Relaxed structures: P4/nmm ThOTe(001) on R-3m AgInO2(01-12)

5 cells of ThOTe(001) on 4 of AgInO2(01-12), with [2-10] along [4-1-3-1]; the film is strained by +0.8% and +0.3% in the plane and −0.4% along its normal. The learned potential PET-MAD placed the film on the substrate, for up to three pairs of terminations. DFT then relaxed up to 6 Å on each side of the interface, with the rest of the substrate held and the rest of the film rigid, and the same atoms of each slab alone.

The interface (36 Ag, 36 In, 102 O, 30 Te and 30 Th atoms), relaxed in r2SCAN+rVV10:
234
Lattice="6.5509 6.5816 0 -6.5509 6.5816 0 0 0 60.48" pbc="T T F"
O -0.001 2.051 7.299
O -3.276 8.633 7.299
O -0.001 8.633 7.299
O 3.275 8.633 7.299
In -1.638 3.17 7.937
In 1.637 3.17 7.937
In -1.638 9.751 7.937
In 1.637 9.751 7.937
Ag 0.001 0.081 7.991
Ag -3.275 6.663 7.991
Ag 0.001 6.663 7.991
Ag 3.276 6.663 7.991
O -3.275 4.594 8.4
O 0 4.594 8.4
O 3.275 4.594 8.4
O 0 11.176 8.4
O -1.638 2.88 10.069
O 1.638 2.88 10.069
O -1.638 9.462 10.069
O 1.638 9.462 10.069
In -3.275 4.196 10.572
In 0 4.196 10.572
In 3.276 4.196 10.572
In 0 10.778 10.572
Ag -4.911 7.475 10.656
Ag -1.635 7.475 10.656
Ag 1.64 7.475 10.656
Ag 4.916 7.475 10.656
O -4.913 5.473 11.187
O -1.637 5.473 11.187
O 1.638 5.473 11.187
O 4.913 5.473 11.187
O -3.275 3.678 12.7
O 0 3.678 12.7
O 3.275 3.678 12.7
O 0 10.26 12.7
Ag 0 1.691 13.296
In -4.913 4.982 13.296
In -1.638 4.982 13.296
In 1.638 4.982 13.296
In 4.913 4.982 13.296
Ag -3.275 8.273 13.296
Ag 0 8.273 13.296
Ag 3.275 8.273 13.296
O -3.275 6.286 13.892
O 0 6.286 13.892
O 3.275 6.286 13.892
O 0 12.868 13.892
O -1.638 4.493 15.417
O 1.638 4.493 15.417
O -1.638 11.075 15.417
O 1.638 11.075 15.417
Ag -1.638 2.506 16.013
Ag 1.638 2.506 16.013
In -3.275 5.797 16.013
In 0 5.797 16.013
In 3.275 5.797 16.013
Ag -1.638 9.088 16.013
Ag 1.638 9.088 16.013
In 0 12.379 16.013
O -4.913 7.101 16.609
O -1.638 7.101 16.609
O 1.638 7.101 16.609
O 4.913 7.101 16.609
O -3.275 5.308 18.134
O 0 5.309 18.134
O 3.276 5.309 18.134
O 0 11.89 18.134
Ag -3.275 3.321 18.73
Ag 0 3.321 18.73
Ag 3.275 3.321 18.73
In -4.913 6.612 18.73
In -1.638 6.612 18.73
In 1.638 6.612 18.73
In 4.913 6.612 18.73
Ag 0 9.903 18.73
O 0 1.334 19.326
O -3.275 7.916 19.326
O 0 7.916 19.326
O 3.275 7.916 19.326
O -4.913 6.123 20.851
O -1.638 6.123 20.851
O 1.638 6.123 20.851
O 4.913 6.123 20.851
In 0 0.846 21.447
Ag -1.638 4.136 21.447
Ag 1.638 4.136 21.447
In -3.275 7.427 21.447
In 0 7.427 21.447
In 3.275 7.427 21.447
Ag -1.638 10.718 21.447
Ag 1.638 10.718 21.447
O -1.638 2.149 22.043
O 1.638 2.15 22.043
O -1.638 8.731 22.043
O 1.638 8.731 22.043
O 0 0.357 23.568
O -3.276 6.939 23.568
O 0 6.939 23.568
O 3.275 6.939 23.568
In -1.638 1.661 24.164
In 1.638 1.661 24.164
Ag -3.275 4.951 24.164
Ag 0 4.952 24.164
Ag 3.275 4.952 24.164
In -1.638 8.242 24.164
In 1.638 8.242 24.164
Ag 0 11.533 24.164
O 0 2.964 24.76
O -3.275 9.546 24.76
O 0 9.546 24.76
O 3.275 9.546 24.76
O -1.652 7.749 26.278
O 1.646 7.736 26.28
O -4.934 7.775 26.285
O 4.924 7.763 26.285
Ag -4.925 5.759 26.793
Ag -1.653 5.767 26.848
Ag 4.923 5.753 26.809
In -0.007 2.503 26.889
Ag 1.631 5.762 26.881
In -0.001 9.015 26.867
In 3.291 9.037 26.88
In -3.302 9.058 26.874
O 1.643 10.335 27.34
O -1.643 10.333 27.359
O -1.644 3.795 27.463
O 1.621 3.791 27.491
O -0.038 2.091 29.038
O -3.289 8.61 29.011
O 3.275 8.617 29.043
O 0.019 8.571 29.051
Ag -0.037 0.039 29.335
Ag 3.301 6.53 29.447
Ag -3.326 6.576 29.392
In 1.64 10.017 29.448
In -1.63 9.962 29.467
In 1.622 3.388 29.631
In -1.653 3.456 29.599
Ag 0.028 6.493 29.596
O -0.009 11.221 29.835
O 3.319 4.517 30.132
O -3.334 4.645 30.073
O -0.005 4.514 30.45
Te 1.252 1.811 32.434
Te -1.419 7.158 32.448
Te -2.711 3.052 32.562
Te 2.526 5.872 32.598
Te -0.095 11.029 32.653
Th -0.081 4.481 33.95
Th -4.005 5.787 34.067
Th 5.148 7.095 34.119
Th 1.202 8.406 34.132
Th -2.718 9.737 34.085
O -0.72 2.503 35.298
O 1.854 3.8 35.291
O -2.048 5.129 35.268
O 0.524 6.434 35.326
O -5.959 6.473 35.319
O -3.376 7.757 35.303
O 1.91 10.398 35.343
O 4.481 5.127 35.362
O 3.195 7.772 35.379
O -0.77 9.047 35.365
Th 1.213 1.851 36.592
Th -2.695 3.159 36.589
Th 2.514 5.778 36.581
Th -1.406 7.088 36.597
Th -0.088 11.049 36.587
Te -0.093 4.469 38.056
Te -4.024 5.785 38.056
Te 5.147 7.101 38.056
Te 1.217 8.418 38.056
Te -2.714 9.734 38.056
Te 1.218 1.836 40.176
Te -2.713 3.152 40.176
Te 2.528 5.785 40.176
Te -1.402 7.101 40.176
Te -0.092 11.05 40.176
Th -0.092 4.469 41.659
Th -4.023 5.786 41.659
Th 5.148 7.102 41.659
Th 1.218 8.418 41.659
Th -2.713 9.735 41.659
O -0.748 2.497 42.932
O 1.872 3.811 42.935
O -2.059 5.127 42.935
O 4.493 5.129 42.932
O -5.989 6.444 42.935
O 0.562 6.446 42.932
O -3.368 7.762 42.932
O 3.182 7.76 42.935
O -0.748 9.076 42.935
O 1.873 10.395 42.932
Th 1.217 1.836 44.206
Th -2.714 3.153 44.206
Th 2.527 5.785 44.206
Th -1.403 7.102 44.206
Th -0.093 11.051 44.206
Te -0.093 4.469 45.689
Te -4.024 5.785 45.689
Te 5.147 7.101 45.689
Te 1.217 8.418 45.689
Te -2.714 9.734 45.689
Te 1.218 1.836 47.809
Te -2.713 3.152 47.809
Te 2.528 5.785 47.809
Te -1.402 7.101 47.809
Te -0.092 11.05 47.809
Th -0.095 4.469 49.265
Th -4.026 5.785 49.265
Th 5.145 7.102 49.265
Th 1.215 8.418 49.265
Th -2.716 9.734 49.265
O -0.748 2.499 50.522
O 1.872 3.813 50.524
O -2.059 5.129 50.524
O 4.493 5.131 50.522
O -5.989 6.445 50.524
O 0.562 6.448 50.522
O -3.368 7.764 50.522
O 3.182 7.762 50.524
O -0.749 9.078 50.524
O 1.873 10.397 50.522
Th 1.213 1.838 51.75
Th -2.718 3.155 51.75
Th 2.523 5.787 51.75
Th -1.408 7.104 51.75
Th -0.097 11.053 51.75
Te -0.095 4.471 53.295
Te -4.026 5.787 53.295
Te 5.145 7.103 53.295
Te 1.215 8.419 53.295
Te -2.716 9.736 53.295

The strained slab of P4/nmm ThOTe(001) alone (30 O, 30 Te and 30 Th atoms), relaxed in r2SCAN+rVV10:
90
Lattice="6.5509 6.5816 0 -6.5509 6.5816 0 0 0 34.56" pbc="T T F"
Te 1.201 1.829 6.841
Te -2.729 3.146 6.841
Te 2.511 5.778 6.841
Te -1.419 7.095 6.841
Te -0.109 11.044 6.841
Th -0.11 4.462 8.414
Th -4.04 5.778 8.415
Th 5.131 7.095 8.415
Th 1.2 8.411 8.415
Th -2.73 9.727 8.414
O -0.764 2.488 9.672
O 1.857 3.804 9.669
O -2.073 5.12 9.669
O 4.477 5.12 9.672
O -6.004 6.437 9.669
O 0.546 6.437 9.672
O -3.384 7.753 9.672
O 3.167 7.753 9.669
O -0.763 9.069 9.669
O 1.857 10.386 9.672
Th 1.201 1.829 10.934
Th -2.729 3.145 10.934
Th 2.512 5.778 10.934
Th -1.419 7.094 10.934
Th -0.109 11.043 10.934
Te -0.109 4.462 12.406
Te -4.039 5.778 12.406
Te 5.132 7.094 12.406
Te 1.202 8.411 12.406
Te -2.729 9.727 12.406
Te 1.202 1.829 14.525
Te -2.728 3.145 14.525
Te 2.513 5.778 14.525
Te -1.418 7.094 14.525
Te -0.108 11.043 14.525
Th -0.108 4.463 16.009
Th -4.038 5.779 16.009
Th 5.133 7.095 16.009
Th 1.202 8.412 16.009
Th -2.728 9.728 16.009
O -0.763 2.49 17.282
O 1.856 3.804 17.284
O -2.074 5.121 17.284
O 4.478 5.122 17.282
O -6.005 6.437 17.284
O 0.547 6.439 17.282
O -3.383 7.755 17.282
O 3.167 7.753 17.284
O -0.764 9.07 17.284
O 1.857 10.388 17.282
Th 1.202 1.829 18.556
Th -2.729 3.146 18.556
Th 2.512 5.779 18.556
Th -1.419 7.095 18.556
Th -0.109 11.044 18.556
Te -0.109 4.462 20.039
Te -4.039 5.778 20.039
Te 5.132 7.094 20.039
Te 1.202 8.411 20.039
Te -2.729 9.727 20.039
Te 1.202 1.829 22.158
Te -2.728 3.145 22.158
Te 2.513 5.778 22.158
Te -1.418 7.094 22.158
Te -0.108 11.043 22.158
Th -0.111 4.462 23.614
Th -4.041 5.779 23.614
Th 5.13 7.095 23.614
Th 1.199 8.411 23.614
Th -2.731 9.728 23.614
O -0.763 2.492 24.872
O 1.856 3.806 24.873
O -2.074 5.122 24.873
O 4.478 5.125 24.872
O -6.005 6.438 24.873
O 0.547 6.441 24.872
O -3.384 7.757 24.872
O 3.166 7.755 24.873
O -0.764 9.071 24.873
O 1.857 10.39 24.872
Th 1.197 1.831 26.1
Th -2.733 3.148 26.1
Th 2.507 5.78 26.1
Th -1.423 7.097 26.1
Th -0.113 11.046 26.1
Te -0.111 4.464 27.645
Te -4.041 5.78 27.645
Te 5.13 7.096 27.645
Te 1.199 8.413 27.645
Te -2.731 9.729 27.645
